Relaxed surfaces of LiAl5Te8 (P-42m)

Miller indices refer to the conventional cell with roughly a = 6.1 Å, c = 12.0 Å. A slab's termination, or an adsorbate's site, needn't be the most stable one. Unless it was free, the lattice is the bulk crystal's, which may come from another functional.

A (001) slab (10 Al, 2 Li and 16 Te atoms), relaxed in r2SCAN:
28
Lattice="8.4229 0 0 0 8.4229 0 0 0 26.8047" pbc="T T F"
Li 0 0 7.631
Te 2.137 4.211 8.752
Te 6.286 4.211 8.752
Te 2.279 0 8.852
Te 6.144 0 8.852
Al 2.107 2.175 10.317
Al 6.316 2.175 10.317
Al 2.107 6.248 10.317
Al 6.316 6.248 10.317
Te 0 1.988 11.98
Te 4.211 2.233 11.997
Te 4.211 6.19 11.997
Te 0 6.435 11.98
Al 4.211 0 13.402
Al 0 4.211 13.402
Te 1.978 0 14.808
Te 6.444 0 14.808
Te 2.224 4.211 14.825
Te 6.199 4.211 14.825
Al 2.036 2.104 16.488
Al 6.387 2.104 16.488
Al 2.036 6.319 16.488
Al 6.387 6.319 16.488
Te 4.211 1.932 17.952
Te 4.211 6.491 17.952
Te 0 2.075 18.053
Te 0 6.348 18.053
Li 4.211 4.211 19.173

A (001) slab (5 Al, 1 Li and 8 Te atoms), relaxed in r2SCAN with the first 7 atoms held:
14
Lattice="5.9559 0 0 0 5.9559 0 0 0 25.1459" pbc="T T F"
Al 2.978 0 10.307
Al 0 2.978 10.307
Te 4.554 1.402 11.982
Te 1.402 4.554 11.982
Al 2.978 2.978 13.402
Te 1.402 1.402 14.822
Te 4.554 4.554 14.822
Li 0 0 7.643
Te 1.63 1.63 8.735
Te 4.326 4.326 8.735
Al 2.978 0 16.553
Al 0 2.978 16.553
Te 4.493 1.463 18.026
Te 1.463 4.493 18.026
